Relaxed surfaces of CuLa4As2F2Ga (C2/m)

Miller indices refer to the conventional cell with roughly a = 7.4 Å, b = 4.3 Å, c = 30.3 Å, beta = 98.2°. A slab's termination, or an adsorbate's site, needn't be the most stable one. Unless it was free, the lattice is the bulk crystal's, which may come from another functional.

A (001) slab with As4Cu4F8La10 beyond the crystal's formula (As12Cu8F16Ga4La26), relaxed in r2SCAN:
66
Lattice="4.27 0 0 0.0199 7.3844 0 0 0 63.9438" pbc="T T F"
F 1.884 0.469 7.319
La 4.023 0.182 8.263
F 4.015 5.408 8.775
F 4.001 1.933 9.753
F 1.881 3.98 10.553
La 4.019 5.104 11.227
La 1.876 1.683 11.404
As 1.901 6.479 13.033
As 4.018 2.779 13.185
La 4.007 0.283 14.907
La 1.879 4.062 14.992
Cu 2.136 1.458 17.001
Cu 4.271 2.678 17.004
Cu 4.278 5.154 17.019
Cu 2.145 6.387 17.021
La 0.264 0.135 19.013
La 2.415 3.821 19.026
As 2.382 1.371 20.941
As 0.258 5.064 20.943
La 0.252 2.597 22.622
La 2.398 6.293 22.622
F 0.247 0.14 23.673
F 2.392 3.834 23.673
F 0.253 2.603 25.117
F 2.398 6.296 25.116
La 0.247 0.142 26.176
La 2.392 3.834 26.175
As 2.384 1.372 27.843
As 0.259 5.064 27.843
La 0.251 2.602 29.727
La 2.396 6.294 29.727
Ga 0.243 0.14 31.819
Ga 2.388 3.832 31.819
Ga 2.38 1.37 32.125
Ga 0.255 5.062 32.124
La 0.248 2.6 34.217
La 2.393 6.292 34.217
As 0.239 0.138 36.1
As 2.384 3.83 36.101
La 2.376 1.368 37.767
La 0.251 5.06 37.768
F 0.245 2.599 38.827
F 2.39 6.291 38.827
F 2.377 1.37 40.271
F 0.251 5.06 40.271
La 0.246 2.601 41.322
La 2.391 6.298 41.322
As 0.242 0.139 43.003
As 2.385 3.83 43.001
La 2.359 1.375 44.931
La 0.228 5.073 44.918
Cu 0.488 0.052 46.943
Cu 0.498 2.508 46.923
Cu 2.635 3.74 46.924
Cu 2.642 6.216 46.939
La 2.886 1.226 49.037
La 0.764 4.832 48.951
As 2.895 6.115 50.758
As 0.743 2.415 50.911
La 0.767 7.212 52.539
La 2.894 3.79 52.717
F 0.762 4.914 53.391
F 2.912 6.961 54.191
F 2.898 3.486 55.169
La 2.87 1.328 55.681
F 0.739 1.041 56.625

A (001) slab with As4Cu4F8La10 beyond the crystal's formula (As12Cu8F16Ga4La26), relaxed in r2SCAN:
66
Lattice="4.2601 0 0 0 7.4017 0 0 0 63.9438" pbc="T T F"
La 0 7.217 7.987
F 2.13 6.256 8.729
F 0 1.807 8.897
F 0 6.819 10.301
F 2.13 3.48 10.518
La 0 2.281 11.331
La 2.13 5.796 11.386
As 2.13 0.941 12.994
As 0 4.642 13.116
La 2.13 3.382 15.007
La 0 7.126 14.96
Cu 2.13 1.217 17.026
Cu 0 2.473 16.993
Cu 0 4.93 17.013
Cu 2.13 6.177 16.968
La 0 0.289 19.013
La 2.13 3.998 19.014
As 0 2.752 20.943
As 2.13 6.452 20.946
La 2.13 1.517 22.623
La 0 5.218 22.624
F 0 0.282 23.67
F 2.13 3.98 23.671
F 2.13 1.519 25.113
F 0 5.22 25.113
La 0 0.284 26.179
La 2.13 3.985 26.179
As 0 2.75 27.843
As 2.13 6.451 27.843
La 2.13 1.515 29.728
La 0 5.216 29.728
Ga 0 0.281 31.819
Ga 2.13 3.981 31.819
Ga 0 2.746 32.125
Ga 2.13 6.447 32.125
La 2.13 1.512 34.216
La 0 5.213 34.216
As 0 0.277 36.1
As 2.13 3.978 36.1
La 0 2.742 37.765
La 2.13 6.443 37.765
F 2.13 1.507 38.83
F 0 5.208 38.831
F 0 2.747 40.273
F 2.13 6.445 40.273
La 2.13 1.509 41.32
La 0 5.21 41.321
As 0 0.275 42.998
As 2.13 3.975 43
La 0 2.73 44.93
La 2.13 6.438 44.931
Cu 2.13 1.797 46.931
Cu 0 5.51 46.917
Cu 0 0.551 46.976
Cu 2.13 4.254 46.951
La 0 3.346 48.937
La 2.13 7.003 48.984
As 2.13 2.086 50.827
As 0 5.787 50.95
La 0 0.932 52.558
La 2.13 4.446 52.612
F 0 3.248 53.426
F 2.13 7.31 53.643
F 2.13 4.921 55.046
F 0 0.471 55.215
La 2.13 6.912 55.956

A (001) slab with Cu2La2 beyond the crystal's formula (As4Cu4F4Ga2La10), relaxed in r2SCAN:
24
Lattice="4.2601 0 0 2.13 3.7008 0 0 0 49.611" pbc="T T F"
La 4.26 0.278 8.145
Cu 2.13 1.512 9.829
Cu 4.26 2.748 9.826
La 4.26 0.281 11.845
As 4.26 2.748 13.782
La 2.13 1.513 15.456
F 4.26 0.28 16.508
F 2.13 1.517 17.948
La 4.26 0.284 19.01
As 4.26 2.749 20.677
La 2.13 1.514 22.561
Ga 4.26 0.281 24.654
Ga 4.26 2.746 24.957
La 2.13 1.512 27.05
As 4.26 0.278 28.934
La 4.26 2.743 30.601
F 2.13 1.51 31.663
F 4.26 2.746 33.103
La 2.13 1.514 34.155
As 4.26 0.278 35.829
La 4.26 2.746 37.766
Cu 4.26 0.279 39.785
Cu 2.13 1.515 39.782
La 4.26 2.749 41.466

A (001) slab with Ga2La2 beyond the crystal's formula (As4Cu2F4Ga4La10), relaxed in r2SCAN:
24
Lattice="4.2601 0 0 2.13 3.7008 0 0 0 50.0719" pbc="T T F"
La 4.26 2.176 7.922
Ga 2.13 0.942 9.781
Ga 2.13 3.407 10.251
La 4.26 2.173 12.305
As 2.13 0.939 14.19
La 2.13 3.404 15.861
F 4.26 2.171 16.924
F 2.13 3.409 18.37
La 4.26 2.175 19.413
As 2.13 0.941 21.093
La 2.13 3.403 23.022
Cu 4.26 2.478 25.018
Cu 2.13 1.223 25.054
La 4.26 0.298 27.05
As 4.26 2.76 28.979
La 2.13 1.526 30.659
F 4.26 0.292 31.702
F 2.13 1.53 33.148
La 4.26 0.296 34.211
As 4.26 2.762 35.882
La 2.13 1.528 37.766
Ga 4.26 0.293 39.821
Ga 4.26 2.759 40.291
La 2.13 1.524 42.15

A (001) slab with As2F2Ga2La4 beyond the crystal's formula (As6Cu2F6Ga4La12), relaxed in r2SCAN:
30
Lattice="4.2601 0 0 2.13 3.7008 0 0 0 59.2988" pbc="T T F"
F 4.26 2.183 7.914
La 2.13 0.954 8.893
As 2.13 3.419 10.557
La 4.26 2.184 12.442
Ga 2.13 0.95 14.53
Ga 2.13 3.416 14.836
La 4.26 2.182 16.928
As 2.13 0.947 18.81
La 2.13 3.412 20.474
F 4.26 2.178 21.54
F 2.13 3.414 22.983
La 4.26 2.179 24.029
As 2.13 0.945 25.708
La 2.13 3.404 27.635
Cu 4.26 2.477 29.631
Cu 2.13 1.223 29.668
La 4.26 0.297 31.664
As 4.26 2.756 33.591
La 2.13 1.521 35.27
F 4.26 0.287 36.316
F 2.13 1.523 37.759
La 4.26 0.289 38.825
As 4.26 2.754 40.489
La 2.13 1.519 42.371
Ga 4.26 0.285 44.463
Ga 4.26 2.751 44.769
La 2.13 1.517 46.857
As 4.26 0.282 48.742
La 4.26 2.746 50.406
F 2.13 1.518 51.385

A (001) slab with As4F4Ga2La8 beyond the crystal's formula (As8Cu2F8Ga4La16), relaxed in r2SCAN:
38
Lattice="4.2601 0 0 2.13 3.7008 0 0 0 71.4912" pbc="T T F"
La 2.13 0.95 7.951
As 2.13 3.416 9.708
La 4.26 2.181 11.415
F 2.13 0.947 12.493
F 4.26 2.183 13.925
La 2.13 0.95 14.97
As 2.13 3.415 16.646
La 4.26 2.179 18.529
Ga 2.13 0.945 20.621
Ga 2.13 3.411 20.929
La 4.26 2.176 23.019
As 2.13 0.941 24.904
La 2.13 3.407 26.568
F 4.26 2.173 27.634
F 2.13 3.411 29.077
La 4.26 2.177 30.123
As 2.13 0.943 31.802
La 2.13 3.405 33.731
Cu 4.26 2.478 35.727
Cu 2.13 1.223 35.764
La 4.26 0.296 37.76
As 4.26 2.757 39.689
La 2.13 1.523 41.368
F 4.26 0.289 42.414
F 2.13 1.527 43.857
La 4.26 0.294 44.923
As 4.26 2.76 46.588
La 2.13 1.525 48.472
Ga 4.26 0.29 50.562
Ga 4.26 2.756 50.87
La 2.13 1.521 52.962
As 4.26 0.286 54.845
La 4.26 2.751 56.521
F 2.13 1.518 57.566
F 4.26 2.754 58.999
La 2.13 1.52 60.076
As 4.26 0.285 61.783
La 4.26 2.751 63.54
